Relaxed surfaces of BaSrMgWO6 (P4/nmm)

Miller indices refer to the conventional cell with roughly a = 5.7 Å, c = 8.0 Å. A slab's termination, or an adsorbate's site, needn't be the most stable one. Unless it was free, the lattice is the bulk crystal's, which may come from another functional.

A (211) slab (10 Ba, 10 Mg, 60 O, 10 Sr and 10 W atoms), relaxed in r2SCAN with the first 38 atoms held:
100
Lattice="9.8036 0 0 -3.266 10.8392 0 0 0 29.002" pbc="T T F"
O 1.719 4.908 12.631
O -0.013 10.388 12.594
Sr 2.45 2.218 12.691
O 7.452 2.158 12.728
O 6.521 5.032 12.699
Ba 0.817 7.637 12.691
O 5.763 7.611 12.707
O 4.987 10.392 12.735
W 9.033 1.204 13.312
W 7.305 6.681 13.277
Ba 5.718 0.247 13.898
O 0.772 0.274 13.881
O 0.013 2.852 13.89
O -0.917 5.727 13.861
Sr 4.085 5.667 13.898
O -1.719 8.332 13.853
O 4.816 2.976 13.958
O 3.282 8.336 13.994
Mg 0.829 4.674 14.506
Mg -0.829 10.109 14.496
O 8.253 0.967 15.044
O 6.521 6.446 15.008
O 3.253 1.091 15.112
O 2.495 3.669 15.121
Ba 7.352 3.696 15.104
O 1.719 6.451 15.149
O 0.917 9.055 15.141
Sr 5.719 9.116 15.104
W 4.036 2.739 15.69
W 2.498 8.102 15.725
Sr 0.816 1.725 16.311
O 5.618 1.785 16.274
O 4.816 4.39 16.267
Ba -0.817 7.145 16.311
O 4.04 7.172 16.295
O 3.282 9.75 16.303
O 0.013 4.395 16.408
O -1.719 9.874 16.371
O 5.498 9.684 7.104
O 5.101 7.368 8.378
W 6.053 8.947 8.576
O -2.129 8.084 8.709
Ba 2.703 8.02 9.002
O 5.062 0.075 9.213
O 3.353 5.145 9.223
O -3.127 10.677 9.316
Sr 4.327 2.736 9.388
Mg -0.746 7.343 9.833
Mg 0.997 1.496 9.871
O 6.481 3.532 10.184
O 0.847 6.136 10.187
O 4.947 9.047 10.19
Ba 7.406 0.775 10.256
O 2.729 0.908 10.306
O 1.498 3.445 10.251
Sr 5.586 5.932 10.339
O 0.098 8.986 10.314
W 2.379 5.065 10.785
W 0.906 10.61 10.816
Ba -0.925 4.159 11.441
O 3.255 6.756 11.358
O 4.965 1.386 11.546
O 3.908 4.076 11.503
O -1.748 6.895 11.466
O 2.428 9.625 11.489
O 0.017 1.472 11.563
Sr -2.405 9.662 11.602
Mg 5.727 3.192 12.086
Mg 4.111 8.613 12.052
Mg 7.343 0.751 16.916
Mg 5.693 6.169 16.95
O 3.249 2.471 17.439
Sr 2.405 5.121 17.4
O 8.105 2.557 17.456
O 7.375 5.157 17.513
O 1.748 7.888 17.536
O 5.896 10.707 17.499
O 6.549 8.026 17.644
Ba 0.925 10.624 17.561
W -0.906 4.173 18.186
W -2.379 9.717 18.217
O 0.537 3.035 18.696
Ba 5.664 3.168 18.746
O -0.098 5.796 18.688
Sr 4.218 8.85 18.663
O 6.589 0.411 18.818
O 1.768 0.498 18.751
O 4.856 5.735 18.812
O -0.847 8.646 18.815
Mg 2.269 2.447 19.131
Mg 0.746 7.44 19.169
Sr 8.742 1.207 19.614
O 3.127 4.105 19.686
O 8.008 3.868 19.789
O 6.451 9.637 19.779
Ba 7.101 6.762 20
O 2.129 6.698 20.293
W 3.751 5.835 20.426
O 4.702 7.414 20.624
O 4.305 5.098 21.898

A (111) slab (6 Ba, 6 Mg, 36 O, 6 Sr and 6 W atoms), relaxed in r2SCAN:
60
Lattice="8.0057 0 0 4.0028 8.9491 0 0 0 26.5403" pbc="T T F"
O 8.05 4.576 7.006
Ba 9.726 7.688 7.948
W 8.011 4.55 8.747
O 1.995 4.367 8.78
O 4.243 0.395 8.899
O 6.102 4.236 8.86
O 7.835 0.179 8.969
Mg 4.033 4.564 9.017
O 8.028 6.223 9.471
O 4.007 6.409 9.649
Sr 2.139 1.686 9.699
Sr 6.013 1.801 9.931
O 8.122 3.278 10.197
W 4.018 8.121 10.526
O 3.984 3.414 10.634
O 10.073 8.001 10.643
O 5.909 8.225 10.635
Mg 7.988 8.174 10.56
Ba 5.968 5.422 11.472
Ba 10.043 5.387 11.458
O 7.907 0.781 11.587
O 4.071 0.897 11.719
O 4.034 7.155 12.272
O 2.091 2.577 12.367
W 4.003 2.628 12.448
Mg 8.025 2.636 12.384
O 5.932 2.736 12.357
O 7.949 7.052 12.351
Sr 1.899 0.021 13.27
O 3.952 4.395 13.263
O 8.057 4.551 13.277
Sr 10.11 8.926 13.27
W 8.006 6.319 14.092
O 4.06 1.894 14.189
O 6.077 6.21 14.184
Mg 3.984 6.31 14.156
O 9.917 6.369 14.174
O 7.974 1.791 14.269
O 7.938 8.049 14.822
O 4.102 8.165 14.954
Ba 6.041 3.524 15.068
Ba 1.965 3.559 15.082
O 6.099 0.721 15.905
O 1.936 0.945 15.897
O 8.024 5.533 15.906
Mg 4.021 0.772 15.981
W 7.991 0.825 16.015
O 3.887 5.668 16.343
Sr 5.996 7.145 16.609
Sr 9.87 7.26 16.842
O 8.002 2.538 16.892
O 3.981 2.723 17.069
Mg 7.975 4.383 17.524
O 7.766 8.551 17.641
O 4.173 8.767 17.571
O 5.907 4.71 17.68
W 3.998 4.397 17.793
O 10.014 4.579 17.76
Ba 2.283 1.258 18.592
O 3.959 4.37 19.535

A (101) slab (6 Ba, 6 Mg, 36 O, 6 Sr and 6 W atoms), relaxed in r2SCAN:
60
Lattice="5.6609 0 0 0 9.8036 0 0 0 29.6473" pbc="T T F"
Mg 1.415 0.802 8.316
O 2.922 9.762 8.929
O 5.57 9.762 8.929
O 1.415 2.471 9.043
Ba 1.415 7.209 9.024
O 0.044 4.768 9.137
O 2.786 4.768 9.137
O 4.246 7.417 9.156
Sr 4.246 2.564 9.372
W 1.415 4.078 10.127
W 4.246 8.973 10.118
O 4.246 0.795 11.216
O 0.07 3.208 11.324
O 2.761 3.208 11.324
O 1.415 5.659 11.28
Ba 4.246 5.709 11.287
O 2.854 8.301 11.264
O 5.637 8.301 11.264
Sr 1.415 0.846 11.522
Mg 4.246 2.41 12.528
Mg 1.415 7.386 12.491
Ba 1.415 4.075 13.633
Sr 4.246 8.998 13.64
O 0.044 1.502 13.7
O 2.786 1.502 13.7
O 2.897 6.575 13.707
O 5.595 6.575 13.707
O 1.415 9.015 13.704
O 4.246 4.173 13.751
W 1.415 0.748 14.842
W 4.246 5.784 14.806
O 1.415 2.36 15.896
O 2.875 5.03 15.948
O 5.617 5.03 15.948
O 4.246 7.321 15.943
O 0.066 9.76 15.941
O 2.764 9.76 15.941
Ba 4.246 2.457 16.014
Sr 1.415 7.337 16.007
Mg 1.415 4.122 17.119
Mg 4.246 8.95 17.157
Sr 4.246 5.686 18.125
O 2.9 3.324 18.324
O 5.591 3.324 18.324
Ba 1.415 0.823 18.36
O 4.246 0.873 18.367
O 1.415 5.737 18.431
O 0.024 8.035 18.384
O 2.807 8.035 18.384
W 4.246 2.454 19.52
W 1.415 7.363 19.529
Sr 1.415 3.968 20.275
O 2.875 1.764 20.511
O 5.617 1.764 20.511
O 1.415 8.918 20.492
O 4.246 4.061 20.605
Ba 4.246 9.126 20.623
O 0.091 6.573 20.718
O 2.739 6.573 20.718
Mg 4.246 5.73 21.331

A (001) slab (4 Ba, 4 Mg, 24 O, 4 Sr and 4 W atoms), relaxed in r2SCAN:
40
Lattice="5.6609 0 0 0 5.6609 0 0 0 31.808" pbc="T T F"
O 4.246 4.246 7.961
Ba 1.415 4.246 8.096
W 4.246 4.246 9.802
O 0.003 2.901 9.87
O 2.828 2.901 9.87
O 0.003 5.59 9.87
O 2.828 5.59 9.87
Mg 1.415 1.415 10.067
Sr 4.246 1.415 11.79
O 4.246 4.246 11.761
Sr 1.415 4.246 11.91
O 1.415 1.415 11.97
O 0.058 0.055 13.838
O 2.773 0.055 13.838
O 0.058 2.775 13.838
O 2.773 2.775 13.838
Mg 4.246 4.246 13.821
W 1.415 1.415 13.874
O 1.415 1.415 15.802
Ba 4.246 1.415 15.893
Ba 1.415 4.246 15.915
O 4.246 4.246 16.006
W 4.246 4.246 17.934
Mg 1.415 1.415 17.987
O 2.888 2.885 17.97
O 5.603 2.885 17.97
O 2.888 5.606 17.97
O 5.603 5.606 17.97
O 4.246 4.246 19.838
Sr 4.246 1.415 19.898
O 1.415 1.415 20.047
Sr 1.415 4.246 20.018
Mg 4.246 4.246 21.741
O 2.833 0.071 21.938
O 5.658 0.071 21.938
O 2.833 2.76 21.938
O 5.658 2.76 21.938
W 1.415 1.415 22.006
Ba 4.246 1.415 23.712
O 1.415 1.415 23.847

A (001) slab (6 Ba, 6 Mg, 36 O, 6 Sr and 6 W atoms), relaxed in r2SCAN with the first 27 atoms held:
60
Lattice="5.6609 0 0 0 5.6609 0 0 0 37.9177" pbc="T T F"
O 0.061 0.061 13.965
O 2.769 0.061 13.965
W 1.415 1.415 13.967
O 0.061 2.769 13.965
O 2.769 2.769 13.965
Mg 4.246 4.246 14.01
O 1.415 1.415 15.904
Ba 4.246 1.415 16.026
Ba 1.415 4.246 16.026
O 4.246 4.246 16.148
Mg 1.415 1.415 18.043
O 2.892 2.892 18.088
O 5.6 2.892 18.088
W 4.246 4.246 18.085
O 2.892 5.6 18.088
O 5.6 5.6 18.088
Sr 4.246 1.415 20.028
Sr 1.415 4.246 20.028
O 4.246 4.246 19.974
O 1.415 1.415 20.082
O 0.061 0.061 21.969
O 2.769 0.061 21.969
W 1.415 1.415 21.971
O 0.061 2.769 21.969
O 2.769 2.769 21.969
Mg 4.246 4.246 22.014
O 1.415 1.415 23.908
O 1.415 1.415 7.905
Ba 4.246 1.415 8.088
Ba 1.415 4.246 8.088
O 4.246 4.246 8.135
Mg 1.415 1.415 9.963
O 2.889 2.889 10.086
O 5.602 2.889 10.086
W 4.246 4.246 10.082
O 2.889 5.602 10.086
O 5.602 5.602 10.086
Sr 4.246 1.415 12.042
Sr 1.415 4.246 12.042
O 4.246 4.246 11.986
O 1.415 1.415 12.065
Ba 4.246 1.415 24.043
Ba 1.415 4.246 24.043
O 4.246 4.246 24.154
Mg 1.415 1.415 25.984
O 2.886 2.886 26.102
O 5.605 2.886 26.102
W 4.246 4.246 26.103
O 2.886 5.605 26.102
O 5.605 5.605 26.102
O 1.415 1.415 28.004
O 4.246 4.246 28.011
Sr 4.246 1.415 28.132
Sr 1.415 4.246 28.132
W 1.415 1.415 29.804
O 0.085 0.085 29.98
O 2.745 0.085 29.98
O 0.085 2.745 29.98
O 2.745 2.745 29.98
Mg 4.246 4.246 30.016

A (100) slab (6 Ba, 6 Mg, 36 O, 6 Sr and 6 W atoms), relaxed in r2SCAN with the first 24 atoms held:
60
Lattice="5.6609 0 0 0 8.004 0 0 0 32.66" pbc="T T F"
O 0.061 5.942 13.438
O 2.769 5.942 13.438
O 2.892 2.062 13.561
O 5.6 2.062 13.561
Ba 1.415 0 14.915
O 4.246 0.122 14.915
W 4.246 2.059 14.915
O 4.246 3.948 14.915
Sr 1.415 4.002 14.915
Mg 4.246 5.987 14.915
O 2.892 2.062 16.269
O 5.6 2.062 16.269
O 0.061 5.942 16.391
O 2.769 5.942 16.391
Ba 4.246 0 17.745
Mg 1.415 2.017 17.745
Sr 4.246 4.002 17.745
O 1.415 4.056 17.745
W 1.415 5.945 17.745
O 1.415 7.882 17.745
O 0.061 5.942 19.099
O 2.769 5.942 19.099
O 2.892 2.062 19.222
O 5.6 2.062 19.222
O 0.01 2.081 7.984
O 2.82 2.081 7.984
W 4.246 2.058 9.058
O 4.246 0.032 9.196
Ba 1.415 0.166 9.229
O 4.246 4.019 9.256
Sr 1.415 3.74 9.44
Mg 4.246 6 9.526
O 2.891 2.044 10.64
O 5.6 2.044 10.64
O 0.11 5.95 10.672
O 2.72 5.95 10.672
Ba 4.246 0.084 12.04
Sr 4.246 3.861 12.02
Mg 1.415 1.995 12.089
O 1.415 4.05 12.09
W 1.415 5.951 12.111
O 1.415 7.885 12.093
W 4.246 2.053 20.549
O 4.246 0.119 20.567
O 4.246 3.954 20.57
Sr 1.415 4.143 20.64
Mg 4.246 6.009 20.571
Ba 1.415 7.92 20.62
O 2.941 2.054 21.988
O 5.551 2.054 21.988
O 0.061 5.96 22.02
O 2.77 5.96 22.02
Mg 1.415 2.004 23.134
Sr 4.246 4.264 23.22
O 1.415 3.985 23.404
Ba 4.246 7.838 23.431
O 1.415 7.972 23.464
W 1.415 5.946 23.602
O 2.841 5.923 24.676
O 5.651 5.923 24.676

A (210) slab (14 Ba, 14 Mg, 84 O, 14 Sr and 14 W atoms), relaxed in r2SCAN with the first 44 atoms held:
140
Lattice="8.004 0 0 0 12.6581 0 0 0 33.4665" pbc="T T F"
O 2.062 10.154 14.119
O 5.942 3.715 14.174
O 2.062 3.88 14.229
O 5.942 10.099 14.284
O 0.122 5.696 14.835
W 2.059 5.696 14.835
O 3.948 5.696 14.835
Mg 5.987 5.696 14.835
Ba 0 12.025 14.835
Sr 4.002 12.025 14.835
O 5.942 1.293 15.385
O 2.062 7.513 15.44
O 2.062 1.238 15.55
O 5.942 7.677 15.495
Ba 0 3.165 16.1
Sr 4.002 3.165 16.1
Mg 2.017 9.494 16.1
O 4.056 9.494 16.1
W 5.945 9.494 16.1
O 7.882 9.494 16.1
O 2.062 5.091 16.651
O 5.942 11.31 16.706
O 5.942 5.036 16.816
O 2.062 11.475 16.761
O 0.122 0.633 17.366
W 2.059 0.633 17.366
O 3.948 0.633 17.366
Mg 5.987 0.633 17.366
Ba 0 6.962 17.366
Sr 4.002 6.962 17.366
O 5.942 8.888 17.917
O 2.062 2.449 17.972
O 5.942 2.614 18.026
O 2.062 8.833 18.081
Mg 2.017 4.43 18.632
O 4.056 4.43 18.632
W 5.945 4.43 18.632
O 7.882 4.43 18.632
Ba 0 10.759 18.632
Sr 4.002 10.759 18.632
O 2.062 0.027 19.183
O 5.942 6.247 19.237
O 2.062 6.411 19.292
O 5.942 12.631 19.347
O 5.969 11.72 6.858
O 2.106 4.136 8.038
W 5.968 12.162 8.531
Ba 0.195 5.858 8.576
O 7.945 11.97 8.637
O 4.039 11.897 8.691
Mg 2.021 12.241 8.688
Sr 3.815 5.858 8.833
O 5.944 1.252 9.084
O 2.082 7.596 9.057
O 2.088 1.429 9.187
O 5.859 7.663 9.231
W 2.051 3.231 9.629
O 0.108 3.289 9.722
Ba 0.085 9.469 9.717
O 3.971 3.332 9.81
Mg 6.001 3.16 9.861
Sr 3.987 9.487 9.903
O 6.001 11.055 10.105
O 6.007 5.195 10.211
O 2.028 11.302 10.446
O 2.025 5.039 10.492
Ba 0.037 0.721 11.008
Sr 3.939 0.782 11.022
W 5.968 6.978 11.017
O 7.898 7.003 11.017
O 4.062 6.92 11.111
Mg 2.011 7.006 11.051
O 2.065 2.582 11.574
O 5.948 2.532 11.742
O 5.938 8.755 11.706
O 2.078 8.939 11.721
Ba 0.047 4.429 12.277
Sr 3.915 4.418 12.274
O 0.111 10.749 12.283
W 2.052 10.767 12.307
O 3.957 10.777 12.263
Mg 6.003 10.753 12.264
O 5.982 6.272 12.813
O 5.956 0.087 12.889
O 2.055 12.589 12.881
O 2.05 6.34 13.031
Mg 2.012 1.921 13.541
O 4.051 1.878 13.568
W 5.948 1.907 13.57
O 7.891 1.894 13.577
Sr 4.003 8.199 13.577
Ba 8.002 8.219 13.576
Ba 0.002 1.908 19.89
Sr 4.001 1.928 19.89
O 0.114 8.232 19.889
W 2.056 8.22 19.897
O 3.953 8.248 19.899
Mg 5.992 8.205 19.925
O 5.954 3.787 20.435
O 2.048 10.039 20.578
O 5.949 10.196 20.585
O 2.022 3.855 20.654
Sr 4.089 5.708 21.192
Ba 7.957 5.697 21.19
Mg 2.001 12.032 21.203
O 4.047 12.008 21.203
W 5.952 12.017 21.159
O 7.893 12.035 21.184
O 5.926 1.188 21.745
O 2.056 7.594 21.724
O 2.066 1.371 21.761
O 5.939 7.544 21.892
O 0.107 3.124 22.449
W 2.036 3.149 22.449
Mg 5.993 3.121 22.415
O 3.942 3.207 22.355
Sr 4.065 9.344 22.445
Ba 7.967 9.405 22.459
O 5.979 5.088 22.975
O 5.976 11.482 23.021
O 1.997 4.932 23.255
O 2.003 11.729 23.362
Sr 4.017 0.639 23.563
Mg 2.003 6.967 23.605
Ba 7.919 0.657 23.749
O 4.033 6.795 23.657
O 7.897 6.838 23.745
W 5.953 6.895 23.838
O 2.145 2.464 24.236
O 5.916 8.697 24.279
O 5.922 2.531 24.41
O 2.06 8.875 24.383
Sr 4.189 4.268 24.634
Mg 5.983 10.543 24.778
O 0.059 10.815 24.83
O 3.965 10.888 24.776
Ba 7.809 4.268 24.891
W 2.036 10.623 24.936
O 5.898 5.99 25.428
O 2.035 11.064 26.608
